Relaxed crystal structures

NaAlSi3O8 (P-1), relaxed in HSE06:
{"group": "P-1", "cell": {"a": 7.189, "b": 7.458, "c": 7.754, "alpha": 114.85, "beta": 107.37, "gamma": 100.36}, "sites": [["Na", "2i", 0.1477, 0.2818, 0.2533], ["Al", "2i", 0.2088, 0.8423, 0.1794], ["Si", "2i", 0.238, 0.1853, 0.8269], ["Si", "2i", 0.3153, 0.5833, 0.804], ["Si", "2i", 0.3616, 0.8018, 0.5662], ["O", "2i", 0.0341, 0.1268, 0.8655], ["O", "2i", 0.1931, 0.7049, 0.9259], ["O", "2i", 0.2296, 0.3329, 0.7214], ["O", "2i", 0.2626, 0.9732, 0.6756], ["O", "2i", 0.2703, 0.7148, 0.3197], ["O", "2i", 0.2801, 0.5971, 0.5922], ["O", "2i", 0.3885, 0.1001, 0.3164], ["O", "2i", 0.4357, 0.3167, 0.0537]]}

NaAl11O17 (P63/mmc), relaxed in HSE06:
{"group": "P6_3/mmc", "cell": {"a": 5.592, "c": 22.558}, "sites": [["Na", "2d", "2/3", "1/3", 0.25], ["Al", "12k", 0.8325, 0.665, 0.1066], ["Al", "4f", "1/3", "2/3", 0.0248], ["Al", "4f", "1/3", "2/3", 0.1754], ["Al", "2a", 0, 0, 0], ["O", "12k", 0.1572, 0.3144, 0.0497], ["O", "12k", 0.5032, 0.0064, 0.1458], ["O", "4f", "2/3", "1/3", 0.0554], ["O", "4e", 0, 0, 0.1411], ["O", "2c", "1/3", "2/3", 0.25]]}

Si2O3 (R-3c), relaxed in HSE06:
{"group": "R-3c", "cell": {"a": 5.101, "c": 20.782}, "sites": [["Si", "12c", 0, 0, 0.0561], ["O", "18e", 0.4248, 0, 0.25]]}

SiO2 (P6/mmm), relaxed in HSE06:
{"group": "P6/mmm", "cell": {"a": 5.268, "c": 8.418}, "sites": [["Si", "4h", "1/3", "2/3", 0.1913], ["O", "2c", "1/3", "2/3", 0], ["O", "6i", 0.5, 0, 0.2546]]}

Al10SiO17 (P63mc), relaxed in HSE06:
{"group": "P6_3mc", "cell": {"a": 5.578, "c": 22.326}, "sites": [["Al", "6c", 0.8317, 0.6634, 0.1078], ["Al", "6c", 0.8346, 0.6692, 0.3916], ["Al", "2b", "1/3", "2/3", 0.0244], ["Al", "2b", "1/3", "2/3", 0.4749], ["Al", "2b", "1/3", "2/3", 0.1768], ["Si", "2b", "1/3", "2/3", 0.3233], ["Al", "2a", 0, 0, -0.0003], ["O", "6c", 0.1573, 0.3146, 0.0473], ["O", "6c", 0.1572, 0.3144, 0.4477], ["O", "6c", 0.4999, -0.0002, 0.1445], ["O", "6c", 0.4929, 0.9858, 0.3522], ["O", "2b", "2/3", "1/3", 0.0547], ["O", "2b", "2/3", "1/3", 0.4396], ["O", "2a", 0, 0, 0.1404], ["O", "2a", 0, 0, 0.3557], ["O", "2b", "1/3", "2/3", 0.2536]]}

Al2Si2O7 (P-31m), relaxed in HSE06:
{"group": "P-31m", "cell": {"a": 4.697, "c": 6.413}, "sites": [["Al", "2c", "1/3", "2/3", 0], ["Si", "2e", 0, 0, 0.2511], ["O", "6k", 0.3292, 0, 0.1629], ["O", "1b", 0, 0, 0.5]]}

Al2O2(O2) (C2/m), relaxed in HSE06:
{"group": "C2/m", "cell": {"a": 10.798, "b": 2.904, "c": 3.673, "beta": 102.82}, "sites": [["Al", "4i", 0.672, 0, 0.1961], ["O", "4i", 0.0573, 0, 0.1393], ["O", "4i", 0.7069, 0, 0.7201]]}
